Relaxed structures: I-42d CuGaS2(101) on Pnma SnSe(100)

2 cells of CuGaS2(101) on 3 of SnSe(100), with [1-1-1] along [011]; the film is strained by −4.0% and −4.9% in the plane and +4.4% along its normal. The learned potential PET-MAD placed the film on the substrate, for up to three pairs of terminations. DFT then relaxed up to 6 Å on each side of the interface, with the rest of the substrate held and the rest of the film rigid, and the same atoms of each slab alone.

The interface (20 Cu, 20 Ga, 40 S, 24 Se and 24 Sn atoms), relaxed in r2SCAN+rVV10:
128
Lattice="4.1122 4.6081 0 -8.2244 4.6081 0 0 0 60.48" pbc="T T F"
Sn -5.156 4.126 7.012
Sn -1.044 4.126 7.012
Sn 3.068 4.126 7.012
Se -3.1 2.27 7.317
Se 1.012 2.27 7.317
Se -3.1 6.878 7.317
Se -5.158 4.575 9.714
Se -1.045 4.575 9.714
Se 3.067 4.575 9.714
Sn -3.103 1.81 10.017
Sn 1.01 1.81 10.017
Sn -3.103 6.418 10.017
Sn -1.028 2.869 12.776
Sn -5.14 7.477 12.776
Sn -1.028 7.477 12.776
Se -7.196 4.697 13.112
Se -3.084 4.697 13.112
Se 1.028 4.697 13.112
Se -1.028 2.393 15.501
Se -5.14 7.001 15.501
Se -1.028 7.001 15.501
Sn -7.196 5.173 15.836
Sn -3.084 5.173 15.836
Sn 1.028 5.173 15.836
Sn -5.14 4.043 18.519
Sn -1.028 4.043 18.519
Sn 3.084 4.043 18.519
Se -3.084 2.216 18.855
Se 1.028 2.216 18.855
Se -3.084 6.824 18.855
Se -5.14 4.519 21.244
Se -1.028 4.52 21.244
Se 3.084 4.519 21.244
Sn -3.084 1.739 21.579
Sn 1.028 1.739 21.579
Sn -3.084 6.347 21.579
Sn -1.067 2.945 24.349
Sn -1.039 7.491 24.296
Sn -5.106 7.615 24.284
Se -7.183 4.794 24.395
Se -3.117 4.745 24.596
Se 0.999 4.749 24.616
Se -1.056 7.047 27.007
Se -1.058 2.352 27.205
Sn -7.134 5.12 27.208
Se -5.121 7.148 27.216
Sn 0.976 5.124 27.361
Sn -3.08 5.189 27.356
Cu -4.333 7.513 29.449
Cu -1.504 2.877 29.555
S -7.325 4.764 29.94
S -1.109 5.007 29.876
Cu 0.686 4.304 30.935
Cu -5.481 4.297 31.015
S -2.104 1.487 31.179
S -4.222 6.101 31.201
Ga -0.005 0.909 31.834
Ga -2.086 5.543 31.79
S 0.965 2.84 32.527
S -1.091 7.424 32.573
Ga -3.067 2.349 33.094
Ga -5.14 6.963 33.116
S -2.08 4.269 33.682
S -4.124 8.864 33.721
Cu -6.153 3.751 34.38
Cu 0.004 3.752 34.361
S -5.079 5.635 34.958
S 1.091 5.633 34.95
Cu -0.902 0.528 35.568
Cu -2.958 5.136 35.568
S 0.069 2.455 36.206
S -1.987 7.064 36.206
Ga -6.052 6.558 36.795
Ga 0.117 6.558 36.795
S -3 3.863 37.431
S 3.168 3.863 37.431
Ga -0.908 3.332 38.065
Ga -2.965 7.94 38.065
S -6.057 5.241 38.652
S 0.111 5.241 38.652
Cu -3.974 4.683 39.296
Cu 2.194 4.683 39.296
S -0.9 1.988 39.899
S -2.956 6.596 39.899
Cu 1.201 1.47 40.509
Cu -0.855 6.078 40.509
S -3.996 3.398 41.147
S 2.172 3.398 41.147
Ga -1.893 2.892 41.736
Ga -3.949 7.5 41.736
S -7.065 4.806 42.372
S -0.897 4.806 42.372
Ga -4.974 4.275 43.006
Ga 1.194 4.275 43.006
S -1.898 1.575 43.593
S -3.954 6.184 43.593
Cu 0.185 1.017 44.237
Cu -1.871 5.625 44.237
S -4.966 2.93 44.84
S 1.203 2.93 44.84
Cu -2.864 2.413 45.45
Cu -4.921 7.021 45.45
S -1.893 4.341 46.087
S -3.949 8.949 46.087
Ga -5.958 3.835 46.677
Ga 0.21 3.835 46.677
S -4.962 5.748 47.313
S 1.206 5.748 47.313
Ga -0.815 0.609 47.947
Ga -2.871 5.217 47.947
S 0.229 2.516 48.524
S -1.827 7.124 48.524
Cu -5.893 6.656 49.172
Cu 0.276 6.656 49.172
S -2.77 3.92 49.797
S 3.398 3.92 49.797
Cu -0.68 3.277 50.454
Cu -2.736 7.885 50.454
S -5.815 5.239 50.918
S 0.353 5.239 50.918
Ga -3.692 4.863 51.689
Ga 2.476 4.863 51.689
Ga 1.398 1.992 52.339
Ga -0.658 6.6 52.339
S -0.782 2.184 52.43
S -2.838 6.792 52.43
S -3.712 3.503 53.466
S 2.457 3.503 53.466

The strained slab of I-42d CuGaS2(101) alone (20 Cu, 20 Ga and 40 S atoms), relaxed in r2SCAN+rVV10:
80
Lattice="4.1122 4.6081 0 -8.2244 4.6081 0 0 0 38.4" pbc="T T F"
S -7.326 5.09 7.295
S -1.157 5.09 7.295
Cu -1.741 3.153 7.864
Cu -3.797 7.761 7.864
Cu -5.67 4.291 8.537
Cu 0.499 4.291 8.537
S -2.159 1.375 8.943
S -4.215 5.983 8.944
Ga 0.05 0.901 9.358
Ga -2.006 5.509 9.358
S 0.962 2.843 10.142
S -1.094 7.452 10.142
Ga -3.083 2.381 10.787
Ga -5.139 6.989 10.787
S -2.049 4.291 11.32
S -4.105 8.899 11.32
Cu -6.146 3.741 11.986
Cu 0.022 3.741 11.986
S -5.078 5.633 12.601
S 1.09 5.633 12.601
Cu -0.888 0.542 13.2
Cu -2.945 5.151 13.2
S 0.083 2.47 13.837
S -1.973 7.078 13.837
Ga -6.038 6.572 14.427
Ga 0.13 6.572 14.427
S -2.986 3.878 15.062
S 3.182 3.878 15.062
Ga -0.895 3.347 15.696
Ga -2.951 7.955 15.696
S -6.043 5.256 16.283
S 0.125 5.256 16.283
Cu -3.961 4.697 16.928
Cu 2.208 4.697 16.928
S -0.887 2.002 17.53
S -2.943 6.611 17.53
Cu 1.215 1.485 18.141
Cu -0.842 6.093 18.141
S -3.982 3.413 18.778
S 2.186 3.413 18.778
Ga -1.879 2.907 19.368
Ga -3.935 7.515 19.368
S -7.052 4.82 20.003
S -0.883 4.82 20.003
Ga -4.96 4.289 20.637
Ga 1.208 4.289 20.637
S -1.884 1.59 21.224
S -3.94 6.198 21.224
Cu 0.199 1.032 21.869
Cu -1.858 5.64 21.869
S -4.952 2.945 22.471
S 1.216 2.945 22.471
Cu -2.851 2.428 23.082
Cu -4.907 7.036 23.082
S -1.88 4.355 23.719
S -3.936 8.963 23.719
Ga -5.944 3.85 24.309
Ga 0.224 3.85 24.309
S -4.949 5.763 24.945
S 1.22 5.763 24.945
Ga -0.801 0.624 25.578
Ga -2.857 5.232 25.578
S 0.243 2.53 26.155
S -1.813 7.138 26.155
Cu -5.879 6.671 26.804
Cu 0.289 6.671 26.804
S -2.756 3.935 27.428
S 3.412 3.935 27.428
Cu -0.667 3.291 28.086
Cu -2.723 7.899 28.086
S -5.801 5.253 28.55
S 0.367 5.253 28.55
Ga -3.678 4.877 29.321
Ga 2.49 4.877 29.321
Ga 1.411 2.006 29.97
Ga -0.645 6.614 29.97
S -0.769 2.199 30.061
S -2.825 6.807 30.061
S -3.698 3.518 31.098
S 2.47 3.518 31.098

The interface (20 Cu, 20 Ga, 40 S, 24 Se and 24 Sn atoms), relaxed in r2SCAN+rVV10:
128
Lattice="4.1122 4.6081 0 -8.2244 4.6081 0 0 0 60.48" pbc="T T F"
Sn -5.156 4.126 6.986
Sn -1.044 4.126 6.986
Sn 3.068 4.126 6.986
Se -3.1 2.27 7.291
Se 1.012 2.27 7.291
Se -3.1 6.878 7.291
Se -5.158 4.575 9.688
Se -1.045 4.575 9.688
Se 3.067 4.575 9.688
Sn -3.103 1.81 9.991
Sn 1.01 1.81 9.991
Sn -3.103 6.418 9.991
Sn -1.028 2.869 12.75
Sn -5.14 7.477 12.75
Sn -1.028 7.477 12.75
Se -7.196 4.697 13.085
Se -3.084 4.697 13.085
Se 1.028 4.697 13.085
Se -1.028 2.393 15.475
Se -5.14 7.001 15.475
Se -1.028 7.001 15.475
Sn -7.196 5.173 15.81
Sn -3.084 5.173 15.81
Sn 1.028 5.173 15.81
Sn -5.14 4.043 18.493
Sn -1.028 4.043 18.493
Sn 3.084 4.043 18.493
Se -3.084 2.216 18.828
Se 1.028 2.216 18.828
Se -3.084 6.824 18.828
Se -5.14 4.519 21.218
Se -1.028 4.52 21.218
Se 3.084 4.519 21.218
Sn -3.084 1.739 21.553
Sn 1.028 1.739 21.553
Sn -3.084 6.347 21.553
Sn -5.087 7.769 23.831
Sn -5.057 3.144 23.89
Sn -1.087 3.041 24.071
Se -7.118 4.744 24.589
Se -3.131 4.786 24.643
Se 1.071 4.754 24.601
Se -0.994 2.406 26.642
Sn 1.033 4.153 27.432
Sn -3.894 8.887 27.483
Se -0.641 6.393 27.878
Sn -2.901 3.932 27.961
Se -6.166 5.895 28.359
S -3.419 7.249 29.74
S -1.303 2.618 29.8
Ga -1.246 6.882 30.216
Ga 0.907 2.151 30.297
S -4.271 4.146 30.844
S 1.813 4.148 30.828
Ga -4.352 8.22 31.542
Ga -2.23 3.599 31.605
S -1.179 5.538 32.08
S -7.358 5.477 32.165
Cu -5.247 4.95 32.722
Cu 0.901 4.966 32.726
S -2.161 2.249 33.414
S -4.231 6.867 33.374
Cu -0.036 1.805 33.991
Cu -2.101 6.399 33.953
S -5.223 3.701 34.619
S 0.949 3.717 34.615
Ga -3.114 3.216 35.214
Ga -5.162 7.82 35.2
S -0.04 0.519 35.843
S -2.096 5.127 35.843
Ga -6.173 4.596 36.477
Ga -0.004 4.596 36.477
S -3.097 1.897 37.063
S -5.153 6.505 37.063
Cu -1.014 1.339 37.708
Cu -3.07 5.947 37.708
S 0.004 3.252 38.31
S -2.052 7.86 38.31
Cu -4.063 2.734 38.921
Cu 2.105 2.734 38.921
S -3.092 4.662 39.558
S 3.076 4.662 39.558
Ga -7.157 4.156 40.148
Ga -0.989 4.156 40.148
S -6.161 6.069 40.784
S 0.007 6.069 40.784
Ga -4.07 5.539 41.417
Ga 2.098 5.539 41.417
S -0.994 2.84 42.004
S -3.05 7.447 42.004
Cu 1.089 2.281 42.649
Cu -0.967 6.889 42.649
S -4.062 4.194 43.251
S 2.107 4.194 43.251
Cu -1.96 3.677 43.862
Cu -4.017 8.285 43.862
S -7.158 5.605 44.499
S -0.989 5.605 44.499
Ga -5.054 5.099 45.089
Ga 1.114 5.099 45.089
S -2.002 2.404 45.725
S -4.058 7.012 45.725
Ga 0.089 1.873 46.359
Ga -1.967 6.481 46.359
S -5.059 3.782 46.945
S 1.109 3.782 46.945
Cu -2.977 3.224 47.59
Cu -5.033 7.832 47.59
S 0.097 0.529 48.192
S -1.959 5.137 48.192
Cu -6.003 4.664 48.785
Cu 0.165 4.664 48.785
S -2.967 1.969 49.464
S -5.024 6.577 49.464
Ga -0.856 1.488 50.014
Ga -2.912 6.096 50.014
S -5.953 3.378 50.635
S 0.215 3.378 50.635
Ga -3.896 2.783 51.425
Ga 2.273 2.783 51.425
S -2.744 4.726 51.832
S 3.424 4.726 51.832
Cu -6.692 4.708 52.247
Cu -0.524 4.708 52.247
Cu -4.357 5.599 52.887
Cu 1.812 5.599 52.887
S -6.177 6.473 53.482
S -0.008 6.473 53.482

The strained slab of I-42d CuGaS2(101) alone (20 Cu, 20 Ga and 40 S atoms), relaxed in r2SCAN+rVV10:
80
Lattice="4.1122 4.6081 0 -8.2244 4.6081 0 0 0 38.4" pbc="T T F"
S -1.223 2.722 7.293
S -3.279 7.33 7.293
S -4.253 4.256 8.349
S 1.915 4.256 8.349
Ga 0.62 2.491 8.402
Ga -1.435 7.099 8.402
Ga -2.242 3.606 9.077
Ga -4.299 8.214 9.076
S -7.286 5.453 9.843
S -1.117 5.453 9.842
Cu -5.141 4.934 10.318
Cu 1.028 4.934 10.318
S -2.153 2.297 10.963
S -4.209 6.905 10.963
Cu -0.051 1.821 11.609
Cu -2.107 6.428 11.609
S -5.182 3.718 12.236
S 0.986 3.719 12.236
Ga -3.069 3.22 12.821
Ga -5.125 7.828 12.821
S -0.009 0.53 13.462
S -2.066 5.138 13.462
Ga -6.142 4.607 14.096
Ga 0.026 4.607 14.096
S -3.067 1.908 14.683
S -5.123 6.516 14.683
Cu -0.984 1.35 15.328
Cu -3.04 5.958 15.328
S 0.034 3.263 15.93
S -2.022 7.871 15.93
Cu -4.033 2.746 16.541
Cu 2.135 2.746 16.541
S -3.062 4.673 17.178
S 3.107 4.673 17.178
Ga -7.127 4.168 17.768
Ga -0.958 4.168 17.768
S -6.131 6.081 18.403
S 0.038 6.081 18.403
Ga -4.039 5.55 19.037
Ga 2.129 5.55 19.037
S -0.964 2.851 19.624
S -3.02 7.459 19.624
Cu 1.119 2.293 20.269
Cu -0.937 6.901 20.269
S -4.031 4.206 20.871
S 2.137 4.206 20.871
Cu -1.93 3.688 21.482
Cu -3.986 8.296 21.482
S -7.127 5.616 22.119
S -0.959 5.616 22.119
Ga -5.024 5.11 22.709
Ga 1.145 5.11 22.709
S -1.972 2.416 23.344
S -4.028 7.024 23.344
Ga 0.12 1.885 23.978
Ga -1.936 6.493 23.978
S -5.029 3.793 24.565
S 1.139 3.793 24.565
Cu -2.946 3.235 25.21
Cu -5.002 7.843 25.21
S 0.128 0.54 25.812
S -1.928 5.149 25.812
Cu -5.973 4.676 26.405
Cu 0.196 4.676 26.405
S -2.937 1.98 27.084
S -4.993 6.588 27.084
Ga -0.825 1.499 27.633
Ga -2.881 6.107 27.633
S -5.922 3.39 28.254
S 0.246 3.39 28.254
Ga -3.865 2.795 29.045
Ga 2.303 2.795 29.045
S -2.714 4.737 29.452
S 3.455 4.737 29.452
Cu -6.662 4.72 29.867
Cu -0.493 4.72 29.867
Cu -4.326 5.611 30.506
Cu 1.842 5.611 30.506
S -6.146 6.485 31.102
S 0.022 6.485 31.102
